Relaxed structures: Zn0.5Cd0.5Se/Cd0.3125Mg0.6875S0.4375Se0.5625 on Zn0.625Cd0.375Se(001)

Each layer is strained to the substrate's lattice, and an alloy is one quasirandom cell.

Bulk Cd0.3125Mg0.6875S0.4375Se0.5625, strained in its (001) plane (5 Cd, 11 Mg, 7 S and 9 Se atoms), relaxed in r2SCAN+rVV10:
32
Lattice="8.235 0 0 0 8.235 0 0 0 11.8397" pbc="T T T"
Mg 4.122 4.057 0.647
Mg 4.178 0.061 0.704
Mg 8.222 4.119 0.713
Cd 8.148 0.024 0.765
Se 2.112 0.031 2.216
S 6.083 0.075 2.249
Se 6.156 4.027 2.187
Se 2.07 4.103 2.161
Cd 6.123 6.201 3.659
Mg 6.174 2.003 3.751
Cd 2.096 6.167 3.79
Cd 2.04 2.087 3.861
S 4.205 2.125 5.205
S 8.134 2.045 5.25
S 4.155 6.133 5.263
Se 8.185 6.149 5.309
Cd 4.183 0.026 6.643
Mg 4.21 4.115 6.635
Mg 8.173 0.06 6.684
Mg 8.173 4.006 6.733
Se 2.028 0.028 8.15
Se 2.104 4.094 8.109
S 6.154 4.087 8.133
S 6.223 0.031 8.17
Mg 6.165 6.174 9.455
Mg 6.117 2.061 9.556
Mg 2.06 6.175 9.609
Mg 2.17 2.062 9.667
Se 8.226 2.112 11.002
Se 8.183 6.147 11.025
S 4.171 2.043 11.071
Se 4.157 6.193 11.064

A superlattice of the two layers (21 Cd, 15 Mg, 11 S, 37 Se and 12 Zn atoms), relaxed in r2SCAN:
96
Lattice="8.235 0 0 0 8.235 0 0 0 35.6" pbc="T T T"
Cd 4.098 0.027 0.818
Zn 0.024 0.091 0.798
Cd 0.008 4.038 0.804
Cd 4.11 4.084 0.795
Se 1.941 0.016 2.336
Se 6.298 0.118 2.263
Se 6.174 4.018 2.404
Se 2.061 4.111 2.452
Zn 2.029 2.028 3.77
Zn 6.211 2.023 3.787
Zn 2.02 6.213 3.75
Cd 6.227 6.232 3.81
Se 4.112 1.943 5.082
Se 0.01 2.06 5.193
Se 3.99 6.287 5.194
Se 0.141 6.175 5.32
Zn 0.038 0.038 6.609
Zn 4.076 0.035 6.61
Zn 0.036 4.079 6.619
Cd 4.064 4.076 6.631
Se 6.178 0.005 7.897
Se 2.053 0.125 8.029
Se 6.291 4.123 8.035
Se 1.926 4.008 8.172
Zn 2.02 2.017 9.589
Cd 6.24 2.014 9.603
Cd 2.006 6.233 9.583
Cd 6.237 6.233 9.598
Se 4.006 2.047 10.995
Se 4.117 6.178 11.135
Se 0.134 1.923 11.162
Se 0.008 6.301 11.301
Zn 0.043 0.037 12.743
Cd 4.055 0.043 12.701
Cd 0.054 4.069 12.693
Cd 4.041 4.065 12.676
Se 6.264 0.129 14.136
Se 6.156 3.994 14.217
Se 1.956 0.001 14.299
Se 2.059 4.123 14.4
Cd 6.161 6.201 15.632
Zn 2.039 2.031 15.706
Zn 6.181 2.038 15.661
Zn 2.038 6.21 15.722
Se 4.127 2.015 17.042
Se 8.211 2.091 17.05
Se 0.065 6.155 17.161
Se 4.02 6.214 17.174
Mg 4.098 4.076 18.56
Mg 8.232 4.091 18.626
Mg 4.168 0.04 18.672
Cd 8.179 0.043 18.707
Se 6.151 4.026 20.077
Se 2.062 4.077 20.094
Se 2.119 0.036 20.183
S 6.097 0.077 20.172
Cd 6.131 6.192 21.575
Mg 6.17 2.015 21.668
Cd 2.09 6.146 21.717
Cd 2.042 2.086 21.819
S 4.218 2.117 23.135
S 8.116 2.055 23.176
S 4.159 6.115 23.176
Se 8.181 6.176 23.235
Mg 4.197 4.105 24.55
Cd 4.177 0.008 24.562
Mg 8.153 0.084 24.622
Mg 8.15 4.03 24.625
Se 2.086 4.088 25.995
S 6.145 4.093 26.024
Se 2.02 0.028 26.067
S 6.211 0.026 26.096
Mg 6.101 2.08 27.436
Mg 6.166 6.158 27.36
Mg 2.077 6.156 27.495
Mg 2.144 2.078 27.568
S 4.167 2.062 28.945
Se 8.2 2.129 28.887
Se 8.193 6.119 28.901
Se 4.17 6.174 28.956
Cd 8.146 0.013 30.45
Mg 4.226 0.072 30.386
Mg 4.168 4.047 30.391
Mg 8.206 4.118 30.459
Se 2.138 0.012 31.841
Se 2.08 4.1 31.863
S 6.099 0.084 31.954
Se 6.175 4.025 31.977
Cd 6.127 6.234 33.408
Cd 2.047 2.039 33.5
Mg 6.191 1.969 33.513
Cd 2.111 6.187 33.458
S 4.172 2.048 34.882
S 8.195 1.935 34.954
S 4.131 6.178 34.971
Se 8.227 6.294 35.017
